Relaxed point defects in GaCdNO (Pna21)

Each is one defect in a periodic cell, named by the atoms that it adds and removes. Nearby atoms may have rearranged, and its site needn't be the most stable one. Unless it was free, the lattice is the bulk crystal's, which may come from another functional.

One O vacancy (Cd16Ga16N16O15, charge +2), relaxed in r2SCAN+rVV10:
63
Lattice="-5.8299 -6.8715 5.3505 5.8299 -6.8715 5.3505 -5.8299 6.8715 5.3505" pbc="T T T"
N 0.69 -2.364 2.158
N -2.263 -1.016 2.178
Ga -0.559 -1.212 2.828
O -3.194 -2.769 4.53
O -0.314 -0.706 4.608
N -0.663 -4.48 4.824
N -3.548 -5.85 4.943
N 2.251 -5.837 4.883
N -3.602 1.032 4.864
Ga -5.372 -5.884 5.017
Ga 0.421 -5.952 5.313
Ga 3.315 -4.365 5.339
Ga -2.467 -4.332 5.327
Cd -5.332 -2.577 5.319
Ga -5.422 0.93 5.319
Ga -2.509 2.492 5.317
Cd -5.355 4.236 5.306
Cd 0.504 -2.704 5.405
Cd -2.499 -0.786 5.401
O 0.282 -6.198 7.212
O -2.601 -4.078 7.22
O 3.205 -4.086 7.23
O -5.525 0.655 7.216
O -2.625 2.787 7.217
N -2.25 -7.901 7.523
N -5.143 -2.385 7.509
N 0.646 -9.266 7.559
N 0.668 -2.396 7.576
N -8.068 -1.037 7.567
N -2.255 -1.023 7.58
Ga -3.322 -9.367 8.008
Ga 2.465 -9.385 7.993
Ga -0.429 -7.777 7.993
Cd 2.415 -6.055 8.025
Cd -3.254 -6.045 8.035
Cd -0.459 -4.233 8.048
Cd -6.35 -4.106 8.036
Ga -3.334 -2.505 8.013
Ga -6.238 -0.918 8
Ga -0.43 -0.927 7.97
Cd -3.397 0.811 8.032
Cd -6.298 2.603 7.979
O -3.2 -9.648 9.896
O -0.324 -7.515 9.886
O -9.037 -2.786 9.903
O -3.232 -2.776 9.907
O -6.099 -0.679 9.895
O -0.287 -0.639 9.888
N -3.599 -5.841 10.19
N -6.51 -4.508 10.18
N -0.685 -4.464 10.245
N -0.662 -11.31 10.3
Cd -2.449 -7.67 10.718
Ga -5.411 -5.959 10.681
Ga -2.51 -4.357 10.673
Cd -5.367 -2.661 10.709
Cd -8.231 -0.84 10.675
Cd -2.445 -0.801 10.664
O -5.522 -6.184 12.598
O -2.637 -4.092 12.574
Ga -3.342 -9.371 13.364
Cd -3.342 -6.071 13.363
Cd -6.343 -4.204 13.358

One O vacancy (Cd16Ga16N16O15, charge +1, atomic moments summing to 0.6 μB), relaxed in r2SCAN+rVV10:
63
Lattice="-5.8299 -6.8715 5.3505 5.8299 -6.8715 5.3505 -5.8299 6.8715 5.3505" pbc="T T T"
N 0.684 -2.363 2.178
N -2.246 -1.014 2.185
Ga -0.474 -1.029 2.749
O -3.204 -2.771 4.538
O -0.308 -0.689 4.602
N -0.665 -4.474 4.829
N -3.559 -5.843 4.926
N 2.252 -5.831 4.879
N -3.589 1.039 4.871
Ga -5.386 -5.907 5.207
Ga 0.421 -5.947 5.309
Ga 3.321 -4.357 5.341
Ga -2.469 -4.338 5.335
Cd -5.344 -2.591 5.34
Ga -5.409 0.928 5.332
Ga -2.489 2.507 5.307
Cd -5.349 4.236 5.323
Cd 0.491 -2.679 5.386
Cd -2.475 -0.79 5.385
O 0.291 -6.193 7.211
O -2.607 -4.094 7.229
O 3.24 -4.091 7.236
O -5.523 0.645 7.231
O -2.609 2.795 7.215
N 0.648 -9.251 7.548
N -5.166 -2.434 7.543
N -8.076 -1.026 7.543
N -2.274 -7.856 7.557
N 0.674 -2.406 7.576
N -2.249 -1.031 7.578
Cd -3.532 -6.058 7.95
Ga -3.318 -9.358 8.001
Ga 2.475 -9.373 7.994
Ga -0.443 -7.764 7.994
Cd 2.424 -6.054 8.023
Cd -6.232 -4.344 7.952
Ga -3.342 -2.512 8.007
Ga -6.248 -0.948 7.997
Ga -0.421 -0.931 7.994
Cd -3.387 0.815 8.028
Cd -6.311 2.629 7.98
Cd -0.48 -4.242 8.051
O -3.202 -9.645 9.896
O -0.304 -7.518 9.893
O -9.033 -2.771 9.901
O -3.219 -2.774 9.906
O -6.108 -0.673 9.893
O -0.283 -0.639 9.91
N -3.604 -5.838 10.172
N -6.498 -4.499 10.168
N -0.665 -11.322 10.267
N -0.674 -4.465 10.258
Cd -2.45 -7.651 10.686
Ga -5.41 -5.951 10.692
Ga -2.509 -4.368 10.66
Cd -5.369 -2.663 10.687
Cd -8.232 -0.824 10.698
Cd -2.447 -0.8 10.675
O -5.528 -6.197 12.597
O -2.649 -4.093 12.567
Ga -3.322 -9.379 13.354
Cd -3.365 -6.074 13.378
Cd -6.311 -4.215 13.369

One N vacancy (Cd16Ga16N15O16, charge +3), relaxed in r2SCAN+rVV10:
63
Lattice="-5.8299 -6.8715 5.3505 5.8299 -6.8715 5.3505 -5.8299 6.8715 5.3505" pbc="T T T"
N 0.662 -2.418 2.071
N -2.258 -1.058 2.233
Ga -0.416 -0.966 2.604
O -3.255 -2.813 4.532
O -0.158 -0.707 4.514
N 2.212 -5.858 4.827
N -0.687 -4.469 4.912
N -3.531 1.069 4.872
N -3.589 -5.878 4.961
Cd -5.254 4.24 5.216
Ga -5.444 -5.959 5.328
Ga 0.399 -5.967 5.297
Ga -2.509 -4.363 5.323
Ga 3.299 -4.403 5.319
Cd -2.511 -0.857 5.284
Ga -2.486 2.566 5.302
Cd -5.349 -2.684 5.407
Ga -5.342 0.91 5.36
Cd 0.461 -2.673 5.451
O -5.55 -6.212 7.249
O 0.286 -6.234 7.196
O -2.662 -4.083 7.242
O 3.187 -4.09 7.209
O -5.526 0.705 7.238
O -2.57 2.829 7.193
N 0.64 -9.276 7.492
N -2.235 -1.024 7.481
N -5.183 -2.368 7.6
N 0.669 -2.403 7.648
Cd -3.413 -6.05 7.796
N -2.278 -7.864 7.854
Cd -0.475 -4.264 7.93
Ga -3.391 -9.42 8.017
Ga 2.443 -9.378 8.003
Ga -0.37 -7.791 8.032
Cd 2.43 -6.06 8.018
Cd -6.332 -4.215 7.952
Ga -3.348 -2.464 7.979
Ga -6.282 -0.88 7.964
Ga -0.443 -0.943 8.036
Cd -3.356 0.819 7.988
Cd -6.253 2.661 8.099
O -3.301 -9.718 9.897
O -0.147 -7.553 9.911
O -3.217 -2.794 9.891
O -8.92 -2.7 9.851
O -6.223 -0.65 9.875
O -0.344 -0.663 9.92
N -0.629 -4.544 10.128
N -6.47 -4.445 10.161
N -0.693 -11.351 10.252
Cd -2.287 -7.838 10.518
Cd -5.367 -2.594 10.656
Cd -2.472 -0.744 10.74
Ga -5.87 -6.025 10.803
Ga -2.201 -3.998 10.809
Cd -8.248 -0.814 10.841
O -5.491 -6.223 12.584
O -2.66 -4.128 12.574
N -2.261 -7.857 12.697
Ga -3.309 -9.342 13.292
Cd -6.297 -4.2 13.434
Cd -3.346 -6.123 13.472

One N vacancy (Cd16Ga16N15O16, charge +1), relaxed in r2SCAN+rVV10:
63
Lattice="-5.8299 -6.8715 5.3505 5.8299 -6.8715 5.3505 -5.8299 6.8715 5.3505" pbc="T T T"
N 0.67 -2.437 2.14
N -2.24 -1.061 2.186
Ga -0.407 -0.961 2.612
O -3.214 -2.791 4.537
O -0.236 -0.69 4.52
N -3.592 -5.84 4.889
N 2.236 -5.833 4.85
N -0.693 -4.468 4.885
N -3.565 1.05 4.865
Ga 0.408 -5.95 5.304
Ga 3.331 -4.361 5.319
Cd -5.371 -2.64 5.332
Cd -2.435 -0.809 5.316
Ga -5.385 0.922 5.333
Ga -2.459 2.519 5.305
Cd -5.308 4.227 5.282
Ga -5.403 -5.952 5.357
Ga -2.514 -4.374 5.358
Cd 0.477 -2.67 5.379
O 0.293 -6.23 7.208
O 3.211 -4.097 7.22
O -5.53 0.688 7.227
O -2.575 2.807 7.205
O -5.482 -6.221 7.268
O -2.674 -4.141 7.272
N 0.642 -9.271 7.548
N -5.173 -2.373 7.533
N -2.236 -1.036 7.526
N 0.674 -2.416 7.588
N -2.3 -7.833 7.675
Ga -3.349 -9.388 8.007
Ga 2.471 -9.389 7.986
Ga -0.434 -7.794 8.019
Cd 2.443 -6.083 8.007
Cd -0.477 -4.257 7.984
Cd -6.302 -4.215 7.981
Ga -3.351 -2.495 7.975
Ga -6.273 -0.903 7.964
Ga -0.415 -0.933 7.994
Cd -3.372 0.815 7.997
Cd -6.334 2.646 8.032
Cd -3.435 -6.021 8.307
O -3.22 -9.631 9.91
O -0.299 -7.523 9.915
O -3.242 -2.805 9.883
O -8.952 -2.734 9.874
O -0.294 -0.655 9.897
O -6.188 -0.647 9.875
N -0.67 -11.362 10.233
N -6.446 -4.476 10.193
N -0.676 -4.494 10.198
Cd -2.488 -7.572 10.598
Ga -5.42 -5.972 10.646
Ga -2.464 -4.323 10.659
Cd -5.389 -2.596 10.695
Cd -2.445 -0.789 10.682
Cd -8.296 -0.765 10.813
O -5.467 -6.235 12.523
O -2.69 -4.141 12.522
N -2.257 -7.879 12.763
Ga -3.313 -9.359 13.319
Cd -6.275 -4.266 13.385
Cd -3.358 -6.111 13.452

One N vacancy (Cd16Ga16N15O16, charge +2, atomic moments summing to 0.6 μB), relaxed in r2SCAN+rVV10:
63
Lattice="-5.8299 -6.8715 5.3505 5.8299 -6.8715 5.3505 -5.8299 6.8715 5.3505" pbc="T T T"
N 0.669 -2.432 2.092
N -2.246 -1.054 2.223
Ga -0.404 -0.965 2.599
O -3.242 -2.809 4.533
O -0.205 -0.711 4.516
N 2.222 -5.847 4.837
N -3.592 -5.857 4.898
N -0.693 -4.464 4.9
N -3.545 1.061 4.872
Cd -5.286 4.235 5.237
Ga 0.399 -5.958 5.298
Ga -2.52 -4.376 5.343
Ga 3.314 -4.382 5.318
Cd -2.466 -0.838 5.286
Ga -5.36 0.91 5.345
Ga -2.471 2.543 5.309
Ga -5.411 -5.956 5.35
Cd -5.365 -2.659 5.381
Cd 0.473 -2.678 5.428
O 0.289 -6.235 7.201
O 3.194 -4.095 7.214
O -5.528 0.698 7.232
O -2.562 2.813 7.204
O -5.491 -6.22 7.268
O -2.674 -4.119 7.26
N 0.646 -9.275 7.504
N -2.233 -1.033 7.491
N -5.179 -2.367 7.579
N 0.673 -2.407 7.633
N -2.288 -7.855 7.755
Cd -0.476 -4.263 7.949
Ga -3.371 -9.415 8.013
Ga 2.461 -9.387 7.99
Ga -0.395 -7.799 8.027
Cd 2.434 -6.067 8.014
Cd -6.32 -4.219 7.953
Ga -3.346 -2.478 7.975
Ga -6.283 -0.886 7.963
Ga -0.432 -0.933 8.017
Cd -3.362 0.809 7.99
Cd -6.299 2.657 8.062
Cd -3.42 -6.013 8.163
O -3.259 -9.671 9.905
O -0.224 -7.542 9.913
O -3.219 -2.79 9.885
O -8.925 -2.713 9.867
O -0.323 -0.654 9.911
O -6.224 -0.641 9.875
N -6.457 -4.456 10.166
N -0.645 -4.524 10.158
N -0.678 -11.36 10.253
Cd -2.41 -7.664 10.536
Ga -5.63 -5.997 10.718
Ga -2.363 -4.209 10.709
Cd -5.379 -2.584 10.657
Cd -2.459 -0.768 10.722
Cd -8.294 -0.769 10.846
O -2.666 -4.132 12.541
O -5.483 -6.226 12.554
N -2.26 -7.87 12.715
Ga -3.305 -9.349 13.309
Cd -3.348 -6.116 13.447
Cd -6.276 -4.229 13.421

One Cd vacancy (Cd15Ga16N16O16, charge -2), relaxed in r2SCAN+rVV10:
63
Lattice="-5.8299 -6.8715 5.3505 5.8299 -6.8715 5.3505 -5.8299 6.8715 5.3505" pbc="T T T"
N 0.686 -2.403 2.133
N -2.217 -0.995 2.259
Ga -0.351 -0.896 2.616
O -0.25 -0.662 4.535
O -3.238 -2.759 4.56
N -3.609 -5.826 4.666
N 2.242 -5.862 4.862
N -0.679 -4.463 4.901
N -3.567 1.068 4.893
Ga 0.409 -5.954 5.306
Ga -5.395 -5.941 5.289
Ga -2.539 -4.39 5.307
Ga 3.328 -4.377 5.329
Cd -2.413 -0.785 5.316
Ga -5.395 0.929 5.337
Ga -2.478 2.553 5.311
Cd -5.331 4.217 5.277
Cd -5.375 -2.643 5.414
Cd 0.458 -2.631 5.42
O -5.583 -6.212 7.139
O 0.327 -6.237 7.205
O -2.652 -4.092 7.163
O 3.205 -4.108 7.228
O -5.53 0.653 7.238
O -2.622 2.755 7.218
N 0.729 -9.283 7.473
N -2.277 -1.075 7.516
N -5.185 -2.398 7.617
N 0.65 -2.442 7.629
N -2.213 -7.929 7.727
Ga -3.336 -9.387 7.991
Ga 2.532 -9.361 8.01
Ga -0.377 -7.837 7.981
Cd 2.443 -6.049 8.042
Cd -6.24 -4.309 7.99
Cd -0.6 -4.311 7.983
Ga -3.345 -2.562 7.971
Ga -0.467 -0.959 8.016
Ga -6.324 -0.93 7.992
Cd -3.366 0.767 8.009
Cd -6.242 2.655 8.061
O -3.286 -9.71 9.895
O -0.177 -7.55 9.882
O -3.177 -2.777 9.888
O -8.981 -2.697 9.909
O -0.34 -0.666 9.906
O -6.221 -0.637 9.904
N -0.679 -11.328 10.203
N -6.494 -4.467 10.194
N -0.656 -4.488 10.197
Cd -2.449 -7.625 10.363
Cd -5.36 -2.618 10.619
Ga -5.415 -5.931 10.697
N -3.578 -5.829 10.708
Ga -2.47 -4.355 10.698
Cd -2.449 -0.812 10.754
Cd -8.387 -0.626 10.972
O -5.72 -6.22 12.591
O -2.474 -3.988 12.603
N -2.235 -7.958 12.691
Cd -3.399 -6.088 13.129
Ga -3.311 -9.346 13.336
Cd -6.283 -4.199 13.36

One Cd vacancy (Cd15Ga16N16O16, charge -1, atomic moments summing to 0.7 μB), loosely relaxed in r2SCAN+rVV10:
63
Lattice="-5.8299 -6.8715 5.3505 5.8299 -6.8715 5.3505 -5.8299 6.8715 5.3505" pbc="T T T"
N 0.681 -2.413 2.117
N -2.226 -1.045 2.25
Ga -0.364 -0.916 2.612
O -3.243 -2.775 4.546
O -0.244 -0.674 4.537
N -3.614 -5.825 4.759
N 2.233 -5.873 4.87
N -0.69 -4.468 4.898
N -3.554 1.08 4.871
Ga 0.397 -5.959 5.303
Ga -5.415 -5.939 5.321
Ga -2.537 -4.377 5.343
Ga 3.319 -4.387 5.333
Cd -2.439 -0.797 5.3
Ga -5.374 0.938 5.33
Ga -2.472 2.564 5.298
Cd -5.306 4.228 5.256
Cd -5.366 -2.652 5.41
Cd 0.45 -2.647 5.427
O -5.625 -6.215 7.16
O 0.316 -6.243 7.203
O -2.646 -4.052 7.185
O 3.217 -4.098 7.23
O -5.536 0.676 7.229
O -2.609 2.761 7.205
N 0.712 -9.295 7.462
N -2.26 -1.033 7.509
N -5.189 -2.371 7.614
N 0.653 -2.434 7.633
N -2.214 -7.938 7.793
Ga -3.347 -9.401 7.996
Ga 2.507 -9.391 8.002
Ga -0.369 -7.839 7.993
Cd 2.451 -6.066 8.02
Cd -6.229 -4.29 7.986
Cd -0.589 -4.31 7.975
Ga -3.341 -2.518 7.97
Ga -6.324 -0.905 7.979
Ga -0.448 -0.945 8.01
Cd -3.377 0.793 8.013
Cd -6.266 2.662 8.061
O -3.308 -9.728 9.9
O -0.149 -7.547 9.891
O -3.192 -2.782 9.887
O -8.951 -2.674 9.897
O -0.335 -0.657 9.895
O -6.257 -0.629 9.889
N -0.687 -11.328 10.206
N -6.48 -4.463 10.194
N -0.647 -4.485 10.192
Cd -2.403 -7.681 10.343
N -3.574 -5.828 10.512
Cd -5.382 -2.59 10.614
Ga -5.471 -5.95 10.693
Ga -2.43 -4.302 10.696
Cd -2.441 -0.808 10.747
Cd -8.388 -0.625 11.043
O -5.575 -6.221 12.58
O -2.561 -4.09 12.592
N -2.253 -7.923 12.656
Ga -3.312 -9.347 13.328
Cd -3.359 -6.134 13.298
Cd -6.292 -4.203 13.371

One Ga vacancy (Cd16Ga15N16O16, charge -3), relaxed in r2SCAN+rVV10:
63
Lattice="-5.8299 -6.8715 5.3505 5.8299 -6.8715 5.3505 -5.8299 6.8715 5.3505" pbc="T T T"
N 0.651 -2.446 2.213
N -2.254 -1.055 2.221
Ga -0.416 -0.941 2.681
O -3.184 -2.763 4.53
O -0.327 -0.689 4.607
N -3.582 1.069 4.845
N 2.232 -5.813 4.903
N -0.629 -4.457 4.872
N -3.562 -5.804 4.96
Ga 0.411 -5.957 5.33
Ga -2.466 -4.371 5.318
Ga 3.311 -4.296 5.317
Cd -2.474 -0.783 5.314
Ga -5.393 0.926 5.323
Ga -2.459 2.521 5.306
Cd -5.361 4.288 5.35
Cd -5.33 -2.731 5.378
Cd 0.453 -2.635 5.353
O 0.276 -6.242 7.232
O 3.135 -4.087 7.24
O -2.559 -4.027 7.24
O -5.515 0.647 7.225
O -2.61 2.77 7.209
N 0.661 -9.325 7.511
O -5.549 -6.252 7.455
N 0.672 -2.411 7.522
N -8.086 -1.014 7.508
N -2.261 -1.007 7.491
N -2.241 -7.929 7.581
N -5.149 -2.391 7.597
Cd -3.447 -6.053 7.849
Cd -6.297 -4.299 7.824
Ga -3.348 -9.392 7.995
Ga 2.482 -9.399 7.972
Ga -0.418 -7.859 8.004
Cd 2.447 -6.081 7.993
Cd -0.446 -4.235 8.05
Ga -3.319 -2.471 8.033
Ga -6.268 -0.936 8
Ga -0.429 -0.932 7.985
Cd -6.334 2.609 8.017
Cd -3.359 0.812 8.061
O -0.311 -0.804 9.805
O -3.294 -9.587 9.896
O -0.245 -7.541 9.896
O -9.021 -2.76 9.898
O -3.166 -2.725 9.931
O -6.126 -0.668 9.898
N -3.573 -5.815 10.132
N -6.496 -4.468 10.125
N -0.658 -4.478 10.249
N -0.73 -11.29 10.309
Ga -5.4 -5.933 10.602
Cd -2.43 -7.633 10.651
Ga -2.498 -4.362 10.656
Cd -5.351 -2.667 10.654
Cd -8.333 -0.752 10.723
Cd -2.234 -0.643 10.721
O -5.527 -6.223 12.506
O -2.633 -4.125 12.562
Ga -3.344 -9.352 13.35
Cd -3.473 -6.091 13.529
Cd -6.252 -4.33 13.542

One Ga vacancy (Cd16Ga15N16O16, charge -2, atomic moments summing to 0.7 μB), relaxed in r2SCAN+rVV10:
63
Lattice="-5.8299 -6.8715 5.3505 5.8299 -6.8715 5.3505 -5.8299 6.8715 5.3505" pbc="T T T"
N 0.648 -2.408 2.224
N -2.269 -1.077 2.221
Ga -0.434 -0.906 2.662
O -3.159 -2.773 4.539
O -0.316 -0.684 4.587
N -0.603 -4.464 4.839
N -3.588 1.059 4.833
N 2.251 -5.86 4.929
N -3.572 -5.788 5.046
Ga 0.416 -5.961 5.339
Ga -2.423 -4.369 5.331
Cd 0.47 -2.636 5.332
Cd -2.459 -0.778 5.315
Ga -5.396 0.913 5.331
Ga -2.494 2.516 5.326
Ga 3.27 -4.34 5.351
Cd -5.257 -2.738 5.405
Cd -5.359 4.296 5.353
O 0.278 -6.242 7.24
O 3.217 -4.089 7.243
O -2.535 -4.02 7.244
O -5.502 0.647 7.234
O -2.655 2.761 7.228
O -5.683 -6.167 7.393
N 0.683 -2.447 7.509
N -8.089 -1.004 7.508
N -2.252 -1.007 7.494
N 0.652 -9.304 7.551
N -2.257 -7.915 7.59
N -5.147 -2.395 7.59
Cd -3.533 -6.044 7.738
Ga -3.353 -9.38 8.006
Ga 2.479 -9.42 7.986
Ga -0.437 -7.84 8.032
Cd 2.45 -6.094 7.986
Cd -6.288 -4.239 8.045
Ga -3.307 -2.477 8.027
Ga -0.417 -0.969 7.986
Ga -6.269 -0.927 7.991
Cd -6.343 2.626 7.98
Cd -0.445 -4.251 8.079
Cd -3.368 0.79 8.076
O -0.305 -0.779 9.804
O -3.223 -9.616 9.91
O -0.249 -7.576 9.934
O -9.014 -2.764 9.888
O -3.177 -2.738 9.923
O -6.121 -0.667 9.892
N -0.807 -11.109 10.047
N -3.585 -5.811 10.045
N -6.488 -4.458 10.292
N -0.66 -4.481 10.279
Ga -5.372 -5.959 10.613
Ga -2.513 -4.383 10.645
Cd -2.454 -7.592 10.654
Cd -5.321 -2.616 10.685
Cd -8.316 -0.766 10.721
Cd -2.242 -0.722 10.725
O -5.472 -6.283 12.508
O -2.671 -4.155 12.558
Ga -3.334 -9.356 13.338
Cd -6.251 -4.345 13.262
Cd -3.466 -6.101 13.609

One interstitial O atom (Cd16Ga16N16O17, charge -2), loosely relaxed in r2SCAN+rVV10:
65
Lattice="-5.8299 -6.8715 5.3505 5.8299 -6.8715 5.3505 -5.8299 6.8715 5.3505" pbc="T T T"
N 0.656 -2.432 2.22
Ga -0.487 -0.97 2.617
O -2.135 -2.738 3.928
O -0.299 -0.623 4.506
N 2.179 -5.854 4.813
N -3.582 -5.676 4.864
N -3.589 1.007 4.936
N -0.648 -4.528 5.111
Ga -5.394 -5.904 5.33
Ga 3.243 -4.416 5.328
Cd 0.408 -2.615 5.308
Cd -2.466 -0.888 5.345
Ga -5.435 0.892 5.34
Ga 0.422 -5.991 5.435
Ga -2.529 -4.127 5.362
Ga -2.511 2.503 5.367
Cd -5.398 4.186 5.384
Cd -5.764 -2.658 5.658
O -3.661 -2.667 5.845
N 3.609 -7.787 7.231
O -5.505 -6.232 7.22
O 3.156 -4.097 7.234
O 0.372 -6.293 7.328
O -5.624 0.651 7.251
O -2.621 2.765 7.262
O -2.53 -4.25 7.398
N 0.752 -9.299 7.512
N -2.209 -7.977 7.549
N 0.669 -2.382 7.516
N -8.142 -0.996 7.594
N -2.254 -1.017 7.683
Ga 2.625 -9.33 7.8
Ga -3.405 -2.582 7.817
N -5.337 -2.452 7.949
Ga -3.352 -9.396 8.018
Ga -0.384 -7.877 8.03
Cd -3.373 -6.151 8.021
Cd -0.41 -4.257 7.96
Ga -0.413 -0.926 8.006
Cd -3.463 0.798 7.957
Cd 2.492 -6.131 8.087
Cd -6.388 -4.371 8.102
Ga -6.34 -0.896 8.127
Cd -6.403 2.658 8.215
O -3.189 -2.825 9.816
O -3.231 -9.65 9.922
O -0.341 -7.575 9.937
O -9.049 -2.771 9.932
O -0.145 -0.662 9.893
O -6.234 -0.629 10.017
N -0.767 -11.39 10.214
N -3.603 -5.872 10.201
N -0.636 -4.511 10.159
N -6.523 -4.49 10.306
Cd -2.411 -0.807 10.401
Ga -2.473 -4.396 10.548
Cd -5.314 -2.636 10.584
Cd -2.5 -7.674 10.742
Ga -5.413 -5.953 10.687
Cd -8.367 -0.696 10.729
O -2.611 -4.13 12.408
O -5.532 -6.207 12.585
Ga -3.366 -9.368 13.38
Cd -3.395 -5.978 13.383
Cd -6.262 -4.205 13.384

One interstitial O atom (Cd16Ga16N16O17, charge -1, atomic moments summing to 0.8 μB), loosely relaxed in r2SCAN+rVV10:
65
Lattice="-5.8299 -6.8715 5.3505 5.8299 -6.8715 5.3505 -5.8299 6.8715 5.3505" pbc="T T T"
N 0.648 -2.439 2.241
Ga -0.464 -0.952 2.619
O -2.257 -2.731 4.054
O -0.303 -0.623 4.51
N 2.184 -5.87 4.818
N -3.59 -5.692 4.861
N -3.588 1.023 4.922
N -0.664 -4.554 5.077
Ga -5.396 -5.921 5.331
Ga 3.232 -4.421 5.333
Cd 0.403 -2.632 5.297
Ga -5.431 0.912 5.335
Ga -2.511 2.519 5.348
Ga 0.421 -6.011 5.411
Ga -2.541 -4.174 5.391
Cd -2.451 -0.837 5.382
Cd -5.388 4.191 5.398
Cd -5.807 -2.651 5.528
O -3.729 -2.631 5.856
O -5.495 -6.231 7.222
O 3.167 -4.107 7.236
O -5.598 0.658 7.242
O -2.615 2.772 7.244
N 3.613 -7.821 7.277
O 0.364 -6.298 7.304
O -2.518 -4.226 7.381
N -2.221 -7.969 7.536
N 0.678 -2.385 7.497
N 0.733 -9.307 7.566
N -8.116 -1.013 7.578
N -2.237 -1.013 7.683
Ga 2.601 -9.335 7.843
N -5.279 -2.456 7.834
Ga -3.345 -2.572 7.87
Ga -3.352 -9.397 8.016
Ga -0.402 -7.864 8.029
Cd -3.362 -6.142 8.031
Cd -0.384 -4.261 7.968
Ga -0.393 -0.93 8.006
Cd -3.441 0.812 7.967
Cd 2.487 -6.139 8.078
Cd -6.376 -4.362 8.071
Ga -6.314 -0.886 8.083
Cd -6.404 2.652 8.208
O -3.223 -2.816 9.841
O -3.226 -9.656 9.918
O -0.361 -7.544 9.932
O -9.052 -2.759 9.922
O -0.156 -0.672 9.894
O -6.192 -0.684 9.974
N -0.779 -11.416 10.22
N -3.603 -5.849 10.207
N -0.642 -4.493 10.163
N -6.518 -4.471 10.268
Cd -2.401 -0.805 10.443
Ga -2.471 -4.383 10.578
Cd -2.528 -7.667 10.733
Ga -5.415 -5.945 10.677
Cd -5.318 -2.652 10.669
Cd -8.348 -0.705 10.71
O -2.601 -4.115 12.447
O -5.53 -6.204 12.575
Ga -3.359 -9.375 13.37
Cd -3.388 -5.997 13.379
Cd -6.28 -4.231 13.389

One interstitial N atom (Cd16Ga16N17O16, charge +1, atomic moments summing to 1.5 μB), relaxed in r2SCAN+rVV10:
65
Lattice="-5.8299 -6.8715 5.3505 5.8299 -6.8715 5.3505 -5.8299 6.8715 5.3505" pbc="T T T"
N 0.696 -2.377 2.148
N -2.209 -1.004 2.159
Ga -0.389 -0.93 2.622
O -3.113 -2.764 4.495
O -0.257 -0.64 4.515
N -0.61 -4.459 4.774
N 2.265 -5.852 4.855
N -3.565 -5.788 4.893
N -3.572 1.032 4.853
Cd -5.322 -2.689 4.991
Ga -5.394 -5.906 5.303
Ga 0.448 -5.91 5.314
Ga -2.408 -4.354 5.284
Ga 3.329 -4.356 5.282
Cd 0.467 -2.628 5.34
Cd -2.399 -0.78 5.307
Ga -5.386 0.897 5.324
Ga -2.51 2.512 5.341
Cd -5.321 4.25 5.312
N -4.666 -2.55 7.134
O -5.51 -6.198 7.198
O 0.319 -6.216 7.2
O -2.376 -4.169 7.199
O 3.151 -4.084 7.177
O -5.506 0.601 7.225
O -2.669 2.764 7.227
N 0.698 -9.269 7.538
N 0.681 -2.395 7.533
N -2.134 -0.979 7.503
N -2.239 -7.914 7.566
Ga 2.544 -9.353 7.948
N -5.654 -2.448 7.935
Cd -6.254 2.662 7.942
Ga -3.337 -9.376 8.005
Ga -0.414 -7.792 7.952
Cd 2.427 -6.101 8.005
Cd -3.36 -6.047 7.981
Ga -2.931 -2.574 7.975
Ga -0.329 -0.884 7.99
Cd -3.372 0.762 8.023
Cd -6.545 -4.505 8.123
Cd -0.292 -4.272 8.084
Ga -6.491 -0.708 8.113
O -3.156 -2.768 9.835
O -3.216 -9.635 9.895
O -0.281 -7.534 9.869
O -8.996 -2.769 9.863
O -0.239 -0.64 9.885
O -6.189 -0.61 9.963
N -0.688 -11.355 10.155
N -3.567 -5.8 10.166
N -6.495 -4.466 10.312
N -0.625 -4.478 10.265
Cd -2.443 -7.646 10.632
Ga -2.461 -4.366 10.649
Cd -5.326 -2.613 10.646
Ga -5.368 -5.94 10.662
Cd -8.346 -0.791 10.745
Cd -2.387 -0.777 10.67
O -2.588 -4.064 12.531
O -5.486 -6.183 12.552
N -2.374 -7.805 12.842
Ga -3.334 -9.349 13.323
Cd -6.344 -4.236 13.266
Cd -3.422 -5.957 13.394

One interstitial N atom (Cd16Ga16N17O16, charge +3), loosely relaxed in r2SCAN+rVV10:
65
Lattice="-5.8299 -6.8715 5.3505 5.8299 -6.8715 5.3505 -5.8299 6.8715 5.3505" pbc="T T T"
N 0.657 -2.393 2.261
N -2.261 -1 2.281
Ga -0.435 -0.895 2.675
N 2.268 -5.888 4.613
O -3.164 -2.809 4.555
O -0.285 -0.663 4.615
N -3.635 -5.878 4.711
N -0.664 -4.53 4.948
Cd 0.503 -2.705 5.042
Ga 0.468 -6.018 5.242
N -3.554 0.963 5.226
Ga -2.53 -4.461 5.275
Ga 3.291 -4.421 5.282
Cd -5.31 -2.549 5.319
Cd -2.402 -0.882 5.318
Ga -5.469 0.92 5.331
Ga -2.459 2.548 5.324
Ga -5.363 -5.884 5.44
Cd -5.449 4.23 5.408
O 0.47 -6.308 7.144
O -2.834 -4.295 7.165
O 2.971 -4.177 7.175
O -5.751 0.688 7.201
O -2.536 2.858 7.205
O -5.516 -6.194 7.302
N -0.581 -2.542 7.398
N 0.71 -9.281 7.494
N -2.217 -7.886 7.469
N -5.071 -2.271 7.493
N -1.614 -1.741 7.518
N -8.122 -1.119 7.55
N 0.596 -1.979 7.624
Cd -6.357 -4.141 7.829
Cd -3.589 0.968 7.786
Ga -0.388 -7.83 7.917
Cd -0.741 -4.72 7.948
Ga 2.505 -9.385 8.005
Ga -3.312 -9.338 7.956
Ga -3.347 -2.702 8.005
Ga -6.297 -0.939 8.015
Cd -6.361 2.646 8.065
Cd -3.447 -6.213 8.156
Cd 2.462 -6.082 8.24
Ga -0.35 -0.377 8.251
O -0.29 -7.505 9.815
O -3.182 -9.661 9.867
O -9.189 -2.85 9.861
O -3.184 -2.765 9.876
O -6.162 -0.707 9.896
N -6.543 -4.448 10.01
N -0.658 -4.466 10.113
O -0.389 -0.571 10.062
N -3.582 -5.848 10.343
N -0.668 -11.291 10.414
Ga -5.447 -5.858 10.612
Cd -8.332 -0.814 10.625
Cd -2.4 -7.711 10.7
Ga -2.475 -4.352 10.663
Cd -5.375 -2.694 10.673
Cd -2.566 -0.781 10.817
O -5.64 -5.896 12.542
O -2.572 -4.051 12.544
Cd -3.364 -6.05 13.211
Ga -3.361 -9.447 13.342
Cd -6.335 -4.042 13.573
